Relaxed crystal structures

Ti2CAs (P63/mmc), no spin, relaxed in r2SCAN:
{"group": "P6_3/mmc", "cell": {"a": 3.204, "c": 11.93}, "sites": [["Ti", "4f", "1/3", "2/3", 0.5951], ["As", "2c", "1/3", "2/3", 0.25], ["C", "2a", 0, 0, 0]]}
